Relaxed structures from a DFT study of the etch step (*Si)2(*SiH)Si(OH) + HCl(g) → (*Si)2(*SiH)SiCl + H2O(g) (HCl replacing OH) on Si(100)-(2×1), with one OH and one H on each dimer, and every OH on the same side of the row

They can include metastable forms and reference structures, such as a clean host or a free molecule. Learned potentials proposed many of the starting structures, and made any amorphous part.

A slab (ClH25O4Si56), relaxed in r2SCAN+rVV10 with the first 32 atoms held:
86
Lattice="10.8715 0 0 0 10.8715 0 0 0 27.5" pbc="T T F"
H 0.806 0.806 6.005
H 6.239 0.804 6
H 1.912 1.912 6.005
H 7.35 1.914 6
H 3.524 3.524 6.005
H 8.957 3.522 6
H 4.63 4.63 6.005
H 10.068 4.632 6
H 0.804 6.239 6
H 6.242 6.242 6.005
H 7.348 7.348 6.005
H 1.914 7.35 6
H 3.522 8.957 6
H 8.959 8.959 6.005
H 4.632 10.068 6
H 10.066 10.066 6.005
Si 0 0 6.928
Si 5.436 0 6.928
Si 2.718 2.718 6.928
Si 8.154 2.718 6.928
Si 0 5.436 6.928
Si 5.436 5.436 6.928
Si 2.718 8.154 6.928
Si 8.154 8.154 6.928
Si 4.077 1.359 8.287
Si 9.513 1.359 8.287
Si 1.359 4.077 8.287
Si 6.795 4.077 8.287
Si 4.077 6.795 8.287
Si 9.513 6.795 8.287
Si 1.359 9.513 8.287
Si 6.795 9.513 8.287
Si 8.13 0.02 9.644
Si 5.452 2.69 9.643
Si 10.85 2.744 9.644
Si 8.184 5.417 9.642
Si 2.693 5.457 9.644
Si 0.015 8.127 9.644
Si 5.415 8.178 9.643
Si 2.742 10.859 9.643
Si 1.364 1.371 10.925
Si 4.063 4.064 10.92
Si 6.809 6.804 10.917
Si 9.502 9.502 10.924
Si 6.791 1.355 11.079
Si 9.521 4.085 11.083
Si 1.349 6.787 11.08
Si 4.081 9.522 11.075
Si 5.469 5.403 12.197
Si 0.021 10.847 12.213
Si 2.706 2.727 12.277
Si 8.151 8.152 12.275
Si 2.712 8.159 12.45
Si 8.162 2.714 12.459
Si 0.003 5.435 12.508
Si 5.438 10.869 12.491
Si 4.166 6.711 13.625
Si 9.598 1.271 13.663
Si 4.005 1.425 13.737
Si 6.741 4.138 13.717
Si 1.296 9.576 13.722
Si 1.411 4.006 13.802
Si 9.449 6.869 13.758
Si 6.854 9.446 13.775
Si 2.215 0.491 14.946
Si 4.952 3.216 14.936
Si 3.278 4.954 14.9
Si 7.648 5.933 14.945
Si 5.9 7.606 14.925
Si 10.371 8.678 14.949
Si 8.669 10.4 14.947
Si 0.469 2.165 14.972
H 2.581 0.109 16.343
H 5.309 2.88 16.346
H 7.972 5.56 16.354
O 5.222 7.848 16.438
H 10.748 8.35 16.354
O 8.229 0.006 16.475
O 10.766 2.395 16.507
O 2.942 5.525 16.465
H 3.5 6.265 16.748
H 8.808 0.666 16.874
H 10.859 3.284 16.888
H 1.494 5.52 16.983
H 5.749 8.322 17.087
Cl 0.186 5.438 17.333

A slab (ClH25O4Si56), relaxed in r2SCAN+rVV10 with the first 32 atoms held:
86
Lattice="10.8715 0 0 0 10.8715 0 0 0 27.5" pbc="T T F"
H 0.806 0.806 6.005
H 6.239 0.804 6
H 1.912 1.912 6.005
H 7.35 1.914 6
H 3.524 3.524 6.005
H 8.957 3.522 6
H 4.63 4.63 6.005
H 10.068 4.632 6
H 0.804 6.239 6
H 6.242 6.242 6.005
H 7.348 7.348 6.005
H 1.914 7.35 6
H 3.522 8.957 6
H 8.959 8.959 6.005
H 4.632 10.068 6
H 10.066 10.066 6.005
Si 0 0 6.928
Si 5.436 0 6.928
Si 2.718 2.718 6.928
Si 8.154 2.718 6.928
Si 0 5.436 6.928
Si 5.436 5.436 6.928
Si 2.718 8.154 6.928
Si 8.154 8.154 6.928
Si 4.077 1.359 8.287
Si 9.513 1.359 8.287
Si 1.359 4.077 8.287
Si 6.795 4.077 8.287
Si 4.077 6.795 8.287
Si 9.513 6.795 8.287
Si 1.359 9.513 8.287
Si 6.795 9.513 8.287
Si 8.13 0.021 9.644
Si 5.452 2.691 9.643
Si 10.851 2.742 9.644
Si 8.183 5.417 9.642
Si 2.694 5.457 9.644
Si 0.016 8.128 9.643
Si 5.414 8.179 9.643
Si 2.742 10.858 9.644
Si 1.364 1.368 10.927
Si 4.064 4.064 10.922
Si 6.805 6.804 10.915
Si 9.503 9.505 10.923
Si 6.79 1.355 11.08
Si 9.52 4.082 11.081
Si 1.352 6.788 11.078
Si 4.082 9.522 11.077
Si 5.467 5.405 12.202
Si 0.021 10.847 12.219
Si 2.708 2.724 12.277
Si 8.147 8.155 12.266
Si 8.16 2.714 12.461
Si 0.006 5.431 12.498
Si 2.714 8.159 12.453
Si 5.438 10.87 12.495
Si 4.167 6.716 13.635
Si 9.592 1.269 13.67
Si 4.006 1.426 13.744
Si 6.738 4.137 13.719
Si 9.447 6.866 13.738
Si 1.298 9.575 13.728
Si 1.411 4.003 13.795
Si 6.857 9.445 13.774
Si 4.948 3.221 14.941
Si 3.268 4.958 14.899
Si 7.654 5.931 14.939
Si 5.908 7.607 14.931
Si 10.373 8.662 14.945
Si 2.216 0.493 14.954
Si 0.462 2.163 14.969
Si 8.673 10.39 14.954
H 8 5.562 16.345
H 10.746 8.297 16.344
H 2.577 0.108 16.35
H 5.311 2.89 16.351
O 5.243 7.856 16.446
O 10.69 2.414 16.476
O 2.917 5.522 16.462
O 8.238 10.868 16.482
H 3.497 6.236 16.767
H 8.795 0.686 16.863
H 5.765 8.356 17.082
H 0.446 2.722 17.151
H 2.595 4.402 17.506
Cl 2.318 3.319 18.263

A slab (ClH23O3Si56), relaxed in r2SCAN+rVV10 with the first 32 atoms held:
83
Lattice="10.8715 0 0 0 10.8715 0 0 0 27.5" pbc="T T F"
H 0.806 0.806 6.006
H 6.239 0.804 6
H 1.912 1.912 6.006
H 7.35 1.914 6
H 3.524 3.524 6.006
H 8.957 3.522 6
H 4.63 4.63 6.006
H 10.068 4.632 6
H 0.804 6.239 6
H 6.242 6.242 6.006
H 7.348 7.348 6.006
H 1.914 7.35 6
H 3.522 8.957 6
H 8.959 8.959 6.006
H 4.632 10.068 6
H 10.066 10.066 6.006
Si 0 0 6.928
Si 5.436 0 6.928
Si 2.718 2.718 6.928
Si 8.154 2.718 6.928
Si 0 5.436 6.928
Si 5.436 5.436 6.928
Si 2.718 8.154 6.928
Si 8.154 8.154 6.928
Si 4.077 1.359 8.287
Si 9.513 1.359 8.287
Si 1.359 4.077 8.287
Si 6.795 4.077 8.287
Si 4.077 6.795 8.287
Si 9.513 6.795 8.287
Si 1.359 9.513 8.287
Si 6.795 9.513 8.287
Si 8.131 0.024 9.644
Si 5.458 2.701 9.644
Si 10.848 2.741 9.644
Si 8.173 5.413 9.643
Si 2.696 5.46 9.645
Si 0.025 8.134 9.643
Si 5.413 8.176 9.644
Si 2.739 10.846 9.642
Si 1.353 1.352 10.917
Si 4.078 4.083 10.926
Si 6.79 6.791 10.922
Si 9.516 9.515 10.919
Si 6.796 1.365 11.078
Si 9.51 4.077 11.079
Si 1.362 6.798 11.081
Si 4.075 9.51 11.081
Si 2.73 2.697 12.226
Si 8.172 8.136 12.227
Si 0.003 10.865 12.249
Si 5.436 5.439 12.259
Si 8.156 2.718 12.484
Si 0.001 5.437 12.471
Si 2.72 8.151 12.49
Si 5.44 10.87 12.468
Si 9.58 1.285 13.736
Si 4.01 1.418 13.726
Si 1.424 3.985 13.689
Si 6.732 4.152 13.737
Si 9.448 6.859 13.732
Si 6.873 9.428 13.686
Si 1.291 9.581 13.736
Si 4.154 6.738 13.76
Si 2.218 0.503 14.946
Si 4.941 3.208 14.941
Si 3.221 4.896 14.899
Si 10.368 8.656 14.943
Si 8.638 10.351 14.936
Si 0.502 2.214 14.95
Si 7.655 5.945 14.953
Si 5.955 7.674 14.968
H 2.589 0.14 16.346
H 8.032 5.574 16.349
H 10.726 8.292 16.347
H 5.276 2.86 16.353
O 10.865 2.627 16.477
O 5.51 8.156 16.488
O 8.053 10.694 16.459
Cl 2.58 5.323 16.853
H 6.064 8.834 16.888
H 8.604 0.377 17.019
H 0.551 3.254 16.951

A slab (ClH23O3Si56), relaxed in r2SCAN+rVV10 with the first 32 atoms held:
83
Lattice="10.8715 0 0 0 10.8715 0 0 0 27.5" pbc="T T F"
H 0.806 0.806 6.005
H 6.239 0.804 6
H 1.912 1.912 6.005
H 7.35 1.914 6
H 3.524 3.524 6.005
H 8.957 3.522 6
H 4.63 4.63 6.005
H 10.068 4.632 6
H 0.804 6.239 6
H 6.242 6.242 6.005
H 7.348 7.348 6.005
H 1.914 7.35 6
H 3.522 8.957 6
H 8.959 8.959 6.005
H 4.632 10.068 6
H 10.066 10.066 6.005
Si 0 0 6.928
Si 5.436 0 6.928
Si 2.718 2.718 6.928
Si 8.154 2.718 6.928
Si 0 5.436 6.928
Si 5.436 5.436 6.928
Si 2.718 8.154 6.928
Si 8.154 8.154 6.928
Si 4.077 1.359 8.287
Si 9.513 1.359 8.287
Si 1.359 4.077 8.287
Si 6.795 4.077 8.287
Si 4.077 6.795 8.287
Si 9.513 6.795 8.287
Si 1.359 9.513 8.287
Si 6.795 9.513 8.287
Si 8.131 0.023 9.644
Si 5.457 2.7 9.644
Si 10.848 2.741 9.643
Si 8.172 5.413 9.643
Si 2.695 5.459 9.644
Si 0.024 8.133 9.642
Si 5.413 8.176 9.644
Si 2.74 10.845 9.642
Si 1.354 1.352 10.916
Si 4.078 4.083 10.926
Si 6.79 6.792 10.923
Si 9.515 9.513 10.919
Si 6.795 1.363 11.078
Si 9.51 4.078 11.078
Si 1.362 6.798 11.08
Si 4.076 9.51 11.082
Si 2.729 2.698 12.226
Si 8.17 8.137 12.232
Si 0.005 10.863 12.245
Si 5.436 5.438 12.257
Si 8.155 2.718 12.481
Si 0 5.438 12.471
Si 2.72 8.151 12.488
Si 5.44 10.87 12.471
Si 9.582 1.284 13.728
Si 4.009 1.419 13.727
Si 1.424 3.986 13.69
Si 6.732 4.151 13.735
Si 9.449 6.86 13.734
Si 6.872 9.429 13.695
Si 1.292 9.581 13.734
Si 4.153 6.736 13.756
Si 2.216 0.503 14.946
Si 0.499 2.212 14.948
Si 4.942 3.209 14.941
Si 3.22 4.897 14.899
Si 10.37 8.658 14.944
Si 8.642 10.357 14.937
Si 7.656 5.942 14.953
Si 5.952 7.668 14.969
H 2.585 0.138 16.346
H 8.03 5.566 16.349
H 10.73 8.295 16.348
H 5.279 2.865 16.353
O 10.852 2.618 16.474
O 5.492 8.133 16.49
O 8.077 10.721 16.461
Cl 2.58 5.326 16.853
H 6.054 8.79 16.913
H 8.621 0.44 16.991
H 0.532 3.246 16.953
